Relaxed structures: Fmmm Cs2P3(111) on Fm-3m CaO(100)

2 cells of Cs2P3(111) on 10 of CaO(100), with [1-10] along [011]; the film is strained by +3.2% and −1.5% in the plane and −0.3% along its normal. The learned potential PET-MAD placed the film on the substrate, for up to three pairs of terminations. DFT then relaxed up to 6 Å on each side of the interface, with the rest of the substrate held and the rest of the film rigid, and the same atoms of each slab alone.

The interface (80 Ca, 32 Cs, 80 O and 48 P atoms), relaxed in r2SCAN+rVV10:
240
Lattice="6.7783 0 0 0 16.9459 0 0 0 56" pbc="T T F"
Ca 1.696 1.692 7.064
Ca 5.085 1.692 7.064
O -0.001 3.386 7.095
O 3.389 3.386 7.095
Ca 1.696 5.081 7.064
Ca 5.085 5.081 7.064
O -0.001 6.775 7.095
O 3.389 6.775 7.095
Ca 1.696 8.47 7.064
Ca 5.085 8.47 7.064
O -0.001 10.165 7.095
O 3.389 10.165 7.095
Ca 1.696 11.859 7.064
Ca 5.085 11.859 7.064
O -0.001 13.554 7.095
O 3.389 13.554 7.095
Ca 1.696 15.248 7.064
Ca 5.085 15.248 7.064
O -0.001 16.943 7.095
O 3.389 16.943 7.095
Ca 0.001 -0.001 9.43
Ca 3.39 -0.001 9.43
O 1.694 1.694 9.44
O 5.083 1.694 9.44
Ca 0.001 3.388 9.43
Ca 3.39 3.388 9.43
O 1.694 5.084 9.44
O 5.083 5.084 9.44
Ca 0.001 6.777 9.43
Ca 3.39 6.777 9.43
O 1.694 8.473 9.44
O 5.083 8.473 9.44
Ca 0.001 10.166 9.43
Ca 3.39 10.166 9.43
O 1.694 11.862 9.44
O 5.083 11.862 9.44
Ca 0.001 13.556 9.43
Ca 3.39 13.556 9.43
O 1.694 15.251 9.44
O 5.083 15.251 9.44
O 0 0 11.821
O 3.389 0 11.821
Ca 1.695 1.695 11.821
Ca 5.084 1.695 11.821
O 0 3.389 11.821
O 3.389 3.389 11.821
Ca 1.695 5.084 11.821
Ca 5.084 5.084 11.821
O 0 6.778 11.821
O 3.389 6.778 11.821
Ca 1.695 8.473 11.821
Ca 5.084 8.473 11.821
O 0 10.168 11.821
O 3.389 10.168 11.821
Ca 1.695 11.862 11.821
Ca 5.084 11.862 11.821
O 0 13.557 11.821
O 3.389 13.557 11.821
Ca 1.695 15.251 11.821
Ca 5.084 15.251 11.821
Ca 0 0 14.218
Ca 3.389 0 14.218
O 1.695 1.695 14.218
O 5.084 1.695 14.218
Ca 0 3.389 14.218
Ca 3.389 3.389 14.218
O 1.695 5.084 14.218
O 5.084 5.084 14.218
Ca 0 6.778 14.218
Ca 3.389 6.778 14.218
O 1.695 8.473 14.218
O 5.084 8.473 14.218
Ca 0 10.168 14.218
Ca 3.389 10.168 14.218
O 1.695 11.862 14.218
O 5.084 11.862 14.218
Ca 0 13.557 14.218
Ca 3.389 13.557 14.218
O 1.695 15.251 14.218
O 5.084 15.251 14.218
O 0 0 16.614
O 3.389 0 16.614
Ca 1.695 1.695 16.614
Ca 5.084 1.695 16.614
O 0 3.389 16.614
O 3.389 3.389 16.614
Ca 1.695 5.084 16.614
Ca 5.084 5.084 16.614
O 0 6.778 16.614
O 3.389 6.778 16.614
Ca 1.695 8.473 16.614
Ca 5.084 8.473 16.614
O 0 10.168 16.614
O 3.389 10.168 16.614
Ca 1.695 11.862 16.614
Ca 5.084 11.862 16.614
O 0 13.557 16.614
O 3.389 13.557 16.614
Ca 1.695 15.251 16.614
Ca 5.084 15.251 16.614
Ca 0 0 19.011
Ca 3.389 0 19.011
O 1.695 1.695 19.011
O 5.084 1.695 19.011
Ca 0 3.389 19.011
Ca 3.389 3.389 19.011
O 1.695 5.084 19.011
O 5.084 5.084 19.011
Ca 0 6.778 19.011
Ca 3.389 6.778 19.011
O 1.695 8.473 19.011
O 5.084 8.473 19.011
Ca 0 10.168 19.011
Ca 3.389 10.168 19.011
O 1.695 11.862 19.011
O 5.084 11.862 19.011
Ca 0 13.557 19.011
Ca 3.389 13.557 19.011
O 1.695 15.251 19.011
O 5.084 15.251 19.011
O 0.001 0.006 21.427
O 3.393 0.013 21.393
Ca 1.682 1.703 21.402
Ca 5.098 1.692 21.395
O 0.006 3.382 21.402
O 3.381 3.381 21.395
Ca 1.698 5.088 21.401
Ca 5.075 5.085 21.358
O 0.005 6.78 21.386
O 3.381 6.78 21.402
Ca 1.706 8.459 21.404
Ca 5.069 8.469 21.388
O 3.389 10.168 21.42
O 6.777 10.168 21.4
Ca 1.692 11.868 21.396
Ca 5.085 11.871 21.423
O 3.401 13.547 21.421
O 6.768 13.556 21.421
Ca 1.688 15.247 21.389
Ca 5.093 15.245 21.424
O 5.088 5.062 23.616
Ca 3.377 0.023 23.687
O 5.075 1.69 23.747
Ca 3.416 3.421 23.708
Ca 6.734 6.748 23.688
O 5.102 8.487 23.703
Ca 0.011 10.152 23.703
O 1.686 11.838 23.709
O 1.736 15.283 23.661
Ca 0.028 0.001 23.822
O 1.705 1.732 23.808
Ca 6.742 3.414 23.772
O 1.679 5.076 23.759
Ca 3.423 6.753 23.847
O 1.677 8.451 23.786
Ca 3.375 10.14 23.769
O 5.084 11.845 23.85
Ca 3.348 13.538 23.782
Ca 0.036 13.584 23.844
O 5.071 15.264 23.796
P 4.173 6.044 26.829
Cs 4.181 15.579 26.797
Cs 0.825 7.298 26.881
P 0.733 14.249 26.867
Cs 2 2.813 27.004
Cs 5.399 11.319 27.035
P 5.525 4.477 27.428
P 2.158 12.804 27.561
P 0.833 16.284 27.555
P 4.252 7.975 27.755
P 6.651 4.769 29.256
P 3.235 13.248 29.373
P 1.917 16.732 29.375
P 5.372 8.271 29.569
Cs 5.35 1.386 29.975
Cs 1.993 9.841 30.067
P 3.341 15.278 30.108
Cs 3.386 5.444 30.246
P 6.774 6.734 30.163
Cs 6.739 13.945 30.291
Cs 0.332 4.189 32.881
Cs 3.721 12.662 32.881
P 3.785 2.914 33.023
P 0.396 11.387 33.023
Cs 5.12 8.298 33.146
Cs 1.731 16.771 33.146
P 5.077 1.368 33.785
P 1.688 9.841 33.785
P 3.782 4.883 33.898
P 0.393 13.356 33.898
P 6.345 1.812 35.458
P 2.956 10.285 35.458
P 5.034 5.309 35.583
P 1.645 13.782 35.583
Cs 1.603 6.859 36.227
Cs 4.992 15.332 36.227
P 6.327 3.771 36.347
P 2.938 12.244 36.347
Cs 3.006 2.492 36.474
Cs 6.396 10.965 36.474
Cs 0.011 1.256 39.089
Cs 3.4 9.729 39.089
P 0.075 8.454 39.231
P 3.464 16.927 39.231
Cs 4.8 5.365 39.354
Cs 1.41 13.838 39.354
P 1.367 6.908 39.992
P 4.756 15.381 39.992
P 3.461 1.95 40.105
P 0.072 10.423 40.105
P 2.635 7.352 41.666
P 6.025 15.825 41.666
P 4.713 2.376 41.791
P 1.324 10.849 41.791
Cs 1.282 3.926 42.434
Cs 4.671 12.399 42.434
P 6.006 0.838 42.555
P 2.617 9.311 42.555
Cs 6.075 8.032 42.682
Cs 2.686 16.505 42.682
Cs 3.036 6.739 45.236
Cs 6.426 15.212 45.236
P 6.458 5.468 45.438
P 3.069 13.941 45.438
Cs 4.422 2.429 45.552
Cs 1.033 10.902 45.552
P 1.003 3.964 46.236
P 4.392 12.437 46.236
P 6.478 7.444 46.287
P 3.088 15.917 46.287
P 2.237 4.432 47.937
P 1 7.92 47.921
P 5.627 12.905 47.937
P 4.389 16.393 47.921
Cs 1.022 0.981 48.458
Cs 4.411 9.454 48.458
P 2.272 6.413 48.744
P 5.661 14.886 48.744
Cs 5.695 5.208 48.953
Cs 2.306 13.681 48.953

The strained slab of Fmmm Cs2P3(111) alone (32 Cs and 48 P atoms), relaxed in r2SCAN+rVV10:
80
Lattice="6.7783 0 0 0 16.9459 0 0 0 35.84" pbc="T T F"
Cs 0.654 6.986 6.82
Cs 4.038 15.453 6.819
P 4.126 5.821 6.914
P 0.731 14.292 6.917
Cs 1.926 2.773 7.248
Cs 5.31 11.246 7.25
P 5.309 4.267 7.819
P 4.074 7.779 7.813
P 1.915 12.74 7.823
P 0.682 16.253 7.811
P 6.656 4.759 9.427
P 5.397 8.275 9.445
P 3.26 13.231 9.432
P 2.004 16.75 9.444
Cs 5.326 1.325 10.173
Cs 1.938 9.796 10.175
P 6.658 6.739 10.297
P 3.268 15.215 10.294
Cs 3.33 5.505 10.45
Cs 6.715 13.983 10.453
Cs 0.272 4.182 13.021
Cs 3.661 12.655 13.021
P 3.725 2.907 13.163
P 0.336 11.38 13.163
Cs 5.06 8.291 13.286
Cs 1.671 16.764 13.286
P 5.016 1.361 13.925
P 1.627 9.834 13.925
P 3.722 4.876 14.038
P 0.333 13.349 14.038
P 6.285 1.805 15.598
P 2.896 10.278 15.598
P 4.973 5.302 15.724
P 1.584 13.775 15.724
Cs 1.542 6.852 16.367
Cs 4.931 15.325 16.367
P 6.267 3.764 16.488
P 2.878 12.237 16.488
Cs 2.946 2.485 16.615
Cs 6.335 10.958 16.615
Cs 6.729 1.249 19.229
Cs 3.34 9.722 19.229
P 0.015 8.447 19.371
P 3.404 16.921 19.371
Cs 4.739 5.358 19.494
Cs 1.35 13.831 19.494
P 1.306 6.901 20.133
P 4.695 15.374 20.133
P 3.401 1.943 20.246
P 0.012 10.416 20.246
P 2.575 7.345 21.806
P 5.964 15.818 21.806
P 4.652 2.369 21.932
P 1.263 10.842 21.932
Cs 1.221 3.919 22.575
Cs 4.611 12.392 22.575
P 5.946 0.831 22.696
P 2.557 9.304 22.696
Cs 6.014 8.025 22.823
Cs 2.625 16.498 22.823
Cs 2.976 6.732 25.377
Cs 6.365 15.205 25.377
P 6.398 5.461 25.578
P 3.009 13.934 25.578
Cs 4.362 2.422 25.692
Cs 0.973 10.895 25.692
P 0.942 3.957 26.376
P 6.417 7.437 26.427
P 4.331 12.43 26.376
P 3.028 15.91 26.427
P 2.177 4.425 28.077
P 0.94 7.913 28.061
P 5.566 12.898 28.077
P 4.329 16.386 28.061
Cs 0.962 0.974 28.599
Cs 4.351 9.447 28.599
P 2.212 6.406 28.884
P 5.601 14.879 28.884
Cs 5.635 5.201 29.094
Cs 2.246 13.674 29.094
